Relaxed structures: In0.125Ga0.875As0.1875Sb0.8125/GaSb on GaSb(001)

Each layer is strained to the substrate's lattice, and an alloy is one quasirandom cell.

A superlattice of the two layers (As5Ga44In4Sb43), relaxed in r2SCAN:
96
Lattice="8.6394 0 0 0 8.6394 0 0 0 36.4712" pbc="T T T"
In 8.619 0.01 0.699
Ga 8.62 4.295 0.704
Ga 4.357 0.017 0.799
Ga 4.349 4.302 0.797
Sb 2.123 4.238 2.234
Sb 2.214 0.092 2.315
Sb 6.528 4.326 2.329
Sb 6.447 8.632 2.413
Ga 2.062 2.184 3.882
Ga 6.578 2.18 3.887
In 2.078 6.465 3.898
Ga 6.563 6.461 3.923
As 0 2.164 5.313
Sb 4.319 2.178 5.313
Sb 4.402 6.472 5.447
As 8.551 6.482 5.396
Ga 8.62 0.017 6.707
Ga 8.62 4.309 6.702
Ga 4.33 0.054 6.879
Ga 4.33 4.275 6.876
Sb 2.112 0.022 8.312
Sb 6.523 0.037 8.337
Sb 2.125 4.306 8.288
Sb 6.51 4.29 8.312
Ga 2.163 6.469 9.796
Ga 6.478 6.468 9.797
Ga 2.068 2.182 9.868
Ga 6.578 2.181 9.879
As 8.633 2.249 11.248
Sb 4.337 2.158 11.339
Sb 0.001 6.394 11.279
Sb 4.322 6.48 11.363
In 8.624 0.11 12.764
Ga 8.628 4.205 12.75
Ga 4.348 0.018 12.905
Ga 4.343 4.298 12.896
Sb 2.111 4.212 14.314
Sb 2.202 0.104 14.411
Sb 6.541 4.298 14.393
Sb 6.455 0.009 14.493
Ga 2.07 2.185 15.992
Ga 6.565 2.181 15.988
In 2.042 6.452 15.956
Ga 6.587 6.45 15.967
Sb 4.319 2.186 17.434
As 8.633 2.163 17.401
Sb 4.402 6.451 17.463
As 8.539 6.472 17.483
Ga 8.612 0.015 18.783
Ga 8.612 4.301 18.793
Ga 4.331 0.006 18.922
Ga 4.334 4.311 18.976
Sb 6.506 0.017 20.402
Sb 2.112 4.322 20.379
Sb 6.518 4.299 20.424
Sb 2.121 8.633 20.359
Ga 2.129 2.153 21.894
Ga 6.505 2.152 21.947
Ga 2.126 6.482 21.903
Ga 6.507 6.483 21.912
Sb 4.306 2.157 23.417
Sb 4.315 6.479 23.407
Sb 0.01 2.156 23.47
Sb 0 6.481 23.465
Ga 4.316 4.32 24.948
Ga 4.316 8.636 24.947
Ga 0.003 4.319 24.983
Ga 0.003 8.637 24.982
Sb 6.475 0 26.485
Sb 2.166 4.32 26.497
Sb 6.473 4.318 26.492
Sb 2.164 8.637 26.49
Ga 2.159 2.154 28.019
Ga 6.48 2.154 28.018
Ga 2.158 6.484 28.015
Ga 6.481 6.483 28.015
Sb 4.319 2.145 29.537
Sb 4.317 6.493 29.528
Sb 0.001 2.157 29.556
Sb 0.003 6.48 29.55
Ga 4.317 4.324 31.02
Ga 0.004 4.322 31.086
Ga 0.004 8.635 31.092
Ga 4.318 8.634 31.08
Sb 2.198 4.32 32.581
Sb 6.445 4.329 32.564
Sb 2.172 8.635 32.626
Sb 6.471 8.627 32.61
Ga 2.202 2.178 34.132
Ga 6.446 2.178 34.086
Ga 2.198 6.456 34.14
Ga 6.445 6.456 34.134
Sb 8.621 2.243 35.55
Sb 0 6.384 35.587
Sb 4.352 2.161 35.7
Sb 4.326 6.478 35.738
